Relaxed surfaces of Rb2Ga7Te (R-3m)

Miller indices refer to the conventional cell with roughly a = 6.6 Å, c = 94.8 Å. A slab's termination, or an adsorbate's site, needn't be the most stable one. Unless it was free, the lattice is the bulk crystal's, which may come from another functional.

A (10-17) slab (112 Ga, 32 Rb and 16 Te atoms), relaxed in r2SCAN+rVV10 with the first 66 atoms held:
160
Lattice="13.1172 0 0 -3.2793 33.1463 0 0 0 26.3122" pbc="T T F"
Ga 3.279 13.739 11.21
Ga 9.838 13.739 11.21
Ga -1.311 29.842 11.208
Ga 1.311 29.842 11.208
Ga 5.247 29.842 11.208
Ga 7.87 29.842 11.208
Ga 3.279 9.611 11.365
Ga 9.838 9.611 11.365
Ga 3.279 28.154 11.493
Ga 9.838 28.154 11.493
Rb 0 16.798 11.941
Rb 6.559 16.798 11.941
Rb 0 26.287 11.933
Rb 6.559 26.287 11.933
Rb 3.279 2.373 12.037
Rb 9.838 2.373 12.037
Ga 0 11.026 11.98
Ga 6.559 11.026 11.98
Ga 0 7.018 12.076
Ga 6.559 7.018 12.076
Rb 3.279 20.308 12.476
Rb 9.838 20.308 12.476
Ga 0 0.243 12.567
Ga 6.559 0.243 12.567
Ga 1.342 13.147 12.688
Ga 5.216 13.147 12.688
Ga 7.901 13.147 12.688
Ga 11.775 13.147 12.688
Ga -1.306 31.715 12.873
Ga 1.306 31.715 12.873
Ga 5.253 31.715 12.873
Ga 7.865 31.715 12.873
Te 0 4.542 13.156
Te 6.559 4.542 13.156
Ga 1.973 10.515 13.439
Ga 4.585 10.515 13.439
Ga 8.532 10.515 13.439
Ga 11.144 10.515 13.439
Ga -1.937 29.084 13.624
Ga 1.937 29.084 13.624
Ga 4.621 29.084 13.624
Ga 8.496 29.084 13.624
Ga 0 8.841 13.745
Ga 6.559 8.841 13.745
Rb 0 21.923 13.837
Rb 6.559 21.923 13.837
Ga 0 2.066 14.236
Ga 6.559 2.066 14.236
Rb 3.279 6.711 14.275
Rb 9.838 6.711 14.275
Ga 3.279 31.204 14.332
Ga 9.838 31.204 14.332
Rb 3.279 15.944 14.379
Rb 9.838 15.944 14.379
Rb 3.279 25.432 14.371
Rb 9.838 25.432 14.371
Ga 0 14.076 14.819
Ga 6.559 14.076 14.819
Ga 0 32.62 14.947
Ga 6.559 32.62 14.947
Ga 1.968 12.389 15.104
Ga 4.591 12.389 15.104
Ga 8.526 12.389 15.104
Ga 11.149 12.389 15.104
Ga 0 28.492 15.102
Ga 6.559 28.492 15.102
Ga 3.281 7.791 8.162
Ga 8.374 7.948 8.213
Ga 11.312 7.932 8.218
Ga 0.698 8.228 8.291
Ga 5.867 8.228 8.285
Te 3.279 2.533 8.384
Ga 6.563 29.542 8.721
Ga 0.001 30.415 8.676
Ga 9.835 5.887 8.861
Rb 9.843 19.414 8.95
Ga 4.558 28.086 8.855
Ga 8.565 28.083 8.854
Rb 3.272 19.41 8.953
Ga -1.393 28.09 9.05
Rb 6.557 23.361 9.144
Ga 1.396 28.089 9.051
Rb -0.003 23.383 9.206
Ga 3.279 0.17 9.266
Rb 0.257 4.482 9.252
Rb 6.299 4.478 9.258
Rb -0.041 13.691 9.257
Rb 6.598 13.689 9.256
Ga 6.558 31.969 9.3
Ga 3.172 30.181 9.403
Ga 9.944 30.182 9.403
Ga 7.86 10.063 9.678
Ga 11.816 10.062 9.673
Ga 3.28 11.783 9.672
Ga 1.315 10.247 9.77
Ga 5.243 10.243 9.766
Ga 9.841 11.677 9.761
Ga 3.061 26.342 9.838
Ga 10.06 26.341 9.839
Te 3.281 16.237 10.447
Te 9.837 16.223 10.411
Ga -1.933 32.334 10.391
Ga 1.932 32.333 10.391
Ga 4.456 32.424 10.435
Ga 8.66 32.426 10.434
Ga 4.578 7.548 10.583
Ga 1.979 7.55 10.582
Te -0.003 20.166 10.616
Te 6.56 20.175 10.614
Ga 8.564 7.444 10.741
Ga 11.108 7.446 10.746
Te 3.299 23.934 10.742
Te 9.813 23.934 10.743
Ga 8.567 1.638 15.566
Ga 11.112 1.64 15.571
Te -0.019 18.297 15.571
Te 6.583 18.297 15.569
Ga 1.981 1.537 15.729
Ga 4.58 1.534 15.73
Te 3.282 22.064 15.696
Te 9.836 22.055 15.698
Ga 7.736 9.805 15.878
Ga 11.94 9.806 15.877
Ga 1.347 9.897 15.922
Ga 5.212 9.896 15.921
Te -0.001 25.994 15.865
Te 6.56 26.008 15.902
Ga 0.219 15.889 16.474
Ga 6.337 15.89 16.473
Ga -1.964 31.987 16.546
Ga 1.964 31.983 16.542
Ga -0.001 30.448 16.64
Ga 6.555 30.554 16.551
Ga 4.581 32.168 16.639
Ga 8.536 32.167 16.634
Ga 0.108 12.049 16.909
Ga 6.453 12.049 16.909
Ga 3.279 8.914 17.046
Ga 9.838 10.262 17.012
Rb 0.26 4.606 17.055
Rb 6.301 4.602 17.06
Rb 3.282 18.847 17.106
Rb 3.321 28.54 17.055
Rb 9.798 28.542 17.056
Rb 9.84 18.869 17.168
Ga 1.884 14.141 17.261
Ga 4.672 14.14 17.262
Rb 0.007 22.82 17.359
Rb 6.554 22.816 17.363
Ga 9.841 3.197 17.451
Ga -1.278 14.144 17.457
Ga 7.831 14.148 17.458
Ga 3.278 11.816 17.636
Ga 9.833 12.688 17.591
Te 3.279 6.551 17.929
Ga 0.692 0.856 18.027
Ga 5.86 0.857 18.022
Ga 11.302 1.136 18.099
Ga 8.364 1.152 18.094
Ga 3.277 1.293 18.151
